Relaxed surfaces of TiSi39C40 (Pmm2)

Miller indices refer to the conventional cell with roughly a = 3.1 Å, b = 15.4 Å, c = 17.4 Å. A slab's termination, or an adsorbate's site, needn't be the most stable one. Unless it was free, the lattice is the bulk crystal's, which may come from another functional.

A (010) slab (40 C, 39 Si and 1 Ti atoms), relaxed in r2SCAN with the first 32 atoms held:
80
Lattice="3.0852 0 0 0 17.4659 0 0 0 28.5959" pbc="T T F"
C 0 1.099 12.004
Si 1.543 2.196 11.992
C 0 5.48 11.995
Si 1.543 6.565 11.991
C 0 9.821 11.988
Si 1.543 10.908 11.991
C 0 14.186 11.988
Si 1.543 15.279 11.991
Si 0 0.003 13.536
C 1.543 3.287 13.532
Si 0 4.379 13.53
C 1.543 7.651 13.532
Si 0 8.737 13.532
C 1.543 12.006 13.529
Si 0 13.097 13.53
C 1.543 16.375 13.531
C 0 1.098 15.071
Si 1.543 2.191 15.071
C 0 5.469 15.071
Si 1.543 6.558 15.071
C 0 9.83 15.071
Si 1.543 10.918 15.071
C 0 14.189 15.071
Si 1.543 15.281 15.071
Si 0 0.003 16.606
C 1.543 3.287 16.61
Si 0 4.379 16.611
C 1.543 7.651 16.609
Si 0 8.737 16.61
C 1.543 12.006 16.613
Si 0 13.097 16.611
C 1.543 16.375 16.611
Ti 0 0.232 7.177
C 1.543 3.161 7.358
C 1.543 7.666 7.381
C 1.543 12.063 7.4
C 1.543 16.569 7.429
Si 0 4.044 7.609
Si 0 8.516 7.616
Si 0 12.914 7.634
Si 1.543 6.512 8.821
Si 1.543 15.376 8.843
C 0 5.421 8.852
C 0 9.849 8.885
Si 1.543 10.923 8.851
C 0 14.275 8.868
C 0 1.136 9.015
Si 1.543 2.141 8.976
C 1.543 7.608 10.424
Si 0 8.713 10.449
C 1.543 11.999 10.442
Si 0 13.105 10.445
C 1.543 3.305 10.477
Si 0 4.37 10.483
C 1.543 16.376 10.462
Si 0 17.456 10.475
C 0 1.084 18.148
Si 1.543 2.177 18.133
Si 1.543 6.546 18.137
Si 1.543 10.905 18.139
Si 1.543 15.272 18.135
C 0 5.456 18.151
C 0 9.814 18.152
C 0 14.179 18.15
Si 0 0.005 19.74
C 1.543 3.307 19.702
Si 0 4.372 19.742
C 1.543 7.672 19.706
Si 0 8.736 19.746
C 1.543 12.036 19.706
Si 0 13.102 19.744
C 1.543 16.404 19.702
Si 1.543 1.976 20.979
Si 1.543 6.34 20.983
Si 1.543 10.707 20.984
Si 1.543 15.075 20.98
C 0 1.132 21.206
C 0 5.497 21.21
C 0 9.863 21.212
C 0 14.231 21.208

A (011) slab (40 C, 39 Si and 1 Ti atoms), relaxed in r2SCAN with the first 31 atoms held:
80
Lattice="3.0852 0 0 0 23.313 0 0 0 26.7393" pbc="T T F"
C 0 3.479 11.262
Si 0 19.643 11.396
C 1.543 0.824 11.546
Si 1.543 16.983 11.691
C 0 21.485 11.817
Si 0 14.327 11.99
C 1.543 18.823 12.118
Si 1.543 11.663 12.283
C 0 16.164 12.415
Si 0 8.996 12.592
C 1.543 13.504 12.711
Si 1.543 6.343 12.858
C 0 10.842 13.005
Si 0 3.687 13.14
C 1.543 8.18 13.307
Si 1.543 1.033 13.424
C 0 5.526 13.577
Si 0 21.692 13.689
C 1.543 2.871 13.861
Si 1.543 19.026 13.994
C 0 0.215 14.145
Si 0 16.361 14.29
C 1.543 20.877 14.397
Si 1.543 13.705 14.589
C 0 18.195 14.712
Si 0 11.048 14.882
C 1.543 15.544 15.019
Si 1.543 8.388 15.178
C 0 12.887 15.312
Si 0 5.735 15.456
C 1.543 10.23 15.603
Si 1.543 7.708 7.535
Ti 0 10.469 7.478
Si 1.543 2.255 8.001
C 1.543 9.478 8.174
Si 0 5.025 8.29
C 0 6.832 8.301
C 1.543 4.117 8.613
Si 1.543 20.153 8.797
C 0 1.466 8.89
Si 0 17.657 8.912
Si 0 22.986 8.856
C 1.543 22.053 9.129
Si 0 12.166 9.572
C 0 19.452 9.562
Si 1.543 14.996 9.683
C 1.543 16.791 9.728
Si 1.543 9.652 10.026
C 0 14.074 10.005
Si 0 6.983 10.25
C 1.543 11.47 10.445
Si 1.543 4.314 10.558
C 0 8.8 10.713
Si 0 1.63 10.808
C 1.543 6.154 10.968
Si 1.543 22.305 11.123
Si 1.543 3.095 15.68
C 0 7.705 15.991
Si 0 0.459 16.072
C 1.543 4.888 16.086
Si 1.543 21.078 16.233
C 0 2.408 16.512
C 1.543 22.903 16.638
Si 0 18.21 16.691
Si 1.543 15.549 16.97
C 0 20.504 17.148
C 1.543 17.415 17.215
Si 1.543 9.912 17.421
Si 0 12.703 17.401
C 0 14.586 17.43
C 0 8.708 17.552
Si 1.543 4.485 17.941
C 1.543 11.754 17.856
C 0 3.302 18.016
C 0 21.389 18.326
Si 0 7.048 18.414
Si 1.543 22.474 18.511
C 1.543 6.183 18.684
Si 0 1.708 18.997
C 1.543 0.852 19.262

A (021) slab (80 C, 78 Si and 2 Ti atoms), relaxed in r2SCAN with the first 85 atoms held:
160
Lattice="3.0852 0 0 0 38.1925 0 0 0 30.5139" pbc="T T F"
C 1.543 5.115 11.552
Si 1.543 8.917 11.596
C 0 31.595 11.651
Si 0 35.201 11.756
C 1.543 19.722 11.85
Si 1.543 23.341 11.937
C 0 7.977 12.09
Si 0 11.519 12.116
C 1.543 34.206 12.196
Si 1.543 37.816 12.288
C 0 22.342 12.378
Si 0 25.963 12.456
C 1.543 10.535 12.561
Si 1.543 14.124 12.643
C 0 36.821 12.729
Si 0 2.239 12.823
C 1.543 24.964 12.903
Si 1.543 28.593 12.981
C 0 13.133 13.086
Si 0 16.734 13.175
C 1.543 1.245 13.263
Si 1.543 4.845 13.392
C 0 27.584 13.414
Si 0 31.226 13.498
C 1.543 15.74 13.615
Si 1.543 19.35 13.701
C 0 3.848 13.827
Si 0 7.508 13.901
C 1.543 30.235 13.926
Si 1.543 33.835 14.049
C 0 18.355 14.141
Si 0 21.966 14.229
C 1.543 6.494 14.328
Si 1.543 10.129 14.412
C 0 32.838 14.489
Si 0 36.451 14.583
C 1.543 20.969 14.671
Si 1.543 24.584 14.755
C 0 9.13 14.866
Si 0 12.747 14.935
C 1.543 35.455 15.023
Si 1.543 0.875 15.118
C 0 23.586 15.199
Si 0 27.207 15.263
C 1.543 11.749 15.378
Si 1.543 15.363 15.463
C 0 38.071 15.557
Si 0 3.484 15.669
C 1.543 26.209 15.725
Si 1.543 29.86 15.772
C 0 14.366 15.904
Si 0 17.978 15.99
C 1.543 2.489 16.102
C 0 28.861 16.135
Si 1.543 6.119 16.182
Si 0 32.468 16.344
C 1.543 16.984 16.429
Si 1.543 20.587 16.522
C 0 5.118 16.621
Si 0 8.747 16.709
C 1.543 31.467 16.786
Si 1.543 35.085 16.876
C 0 19.593 16.964
Si 0 23.19 17.049
C 1.543 7.744 17.148
Si 1.543 11.369 17.229
C 0 34.089 17.318
Si 0 37.701 17.41
C 1.543 22.2 17.493
Si 1.543 25.79 17.575
C 0 10.369 17.671
Si 0 13.993 17.753
C 1.543 36.705 17.85
Si 1.543 2.121 17.949
C 0 24.797 18.019
Ti 0 28.472 18.11
C 1.543 12.993 18.193
Si 1.543 16.615 18.278
C 0 1.126 18.386
Si 0 4.745 18.472
C 1.543 27.333 18.613
C 0 15.62 18.713
Si 1.543 31.135 18.657
Si 0 19.227 18.817
C 1.543 3.747 18.912
Si 1.543 25.959 7.64
C 0 25.129 7.779
C 1.543 27.738 8.196
Si 0 28.698 8.209
Si 1.543 31.401 8.16
Si 0 4.919 8.431
C 0 6.739 8.583
C 1.543 4.079 8.697
C 0 30.384 8.786
Si 1.543 7.553 9.001
Si 0 10.241 9.138
Si 1.543 36.592 9.228
C 1.543 32.962 9.324
Si 0 33.917 9.303
Si 1.543 21.97 9.435
C 0 21.103 9.562
Si 0 24.68 9.579
C 1.543 9.252 9.688
C 0 35.606 9.874
C 1.543 23.72 10.045
Si 0 15.518 10.112
C 0 11.868 10.181
Si 1.543 12.832 10.186
Si 1.543 27.333 10.212
Si 0 0.938 10.277
C 1.543 38.18 10.354
Si 1.543 3.603 10.477
C 0 26.317 10.592
Si 0 29.972 10.656
C 1.543 14.525 10.755
C 0 2.603 10.947
Ti 0 6.29 10.95
Si 1.543 18.059 11.14
C 1.543 28.976 11.116
C 0 17.11 11.244
Si 1.543 32.587 11.243
Si 0 20.715 11.365
Si 1.543 7.351 19.008
C 1.543 18.24 19.216
C 0 30.231 19.195
Si 0 33.729 19.263
C 0 6.364 19.434
Si 1.543 21.84 19.364
C 1.543 32.788 19.426
Si 0 10.018 19.542
C 0 20.85 19.748
Si 1.543 36.348 19.788
C 1.543 9.029 19.947
Si 0 24.43 19.896
C 0 35.403 19.983
Si 1.543 12.578 20.144
Si 0 0.778 20.333
C 1.543 23.45 20.326
C 0 11.632 20.358
Si 1.543 27.076 20.514
C 1.543 38.024 20.515
Si 0 15.235 20.637
Si 1.543 3.413 20.837
C 1.543 14.279 20.818
Si 0 29.416 20.826
C 0 26.089 20.894
C 0 2.466 21.036
Si 1.543 17.855 21.171
C 0 16.908 21.363
C 1.543 28.713 21.362
Si 0 6.026 21.46
C 1.543 5.083 21.584
Si 1.543 8.363 21.659
Si 0 20.493 21.684
C 1.543 19.544 21.872
C 0 7.706 22.21
Si 1.543 23.089 22.351
C 0 22.147 22.461
Si 0 25.396 22.605
C 1.543 24.747 23.153
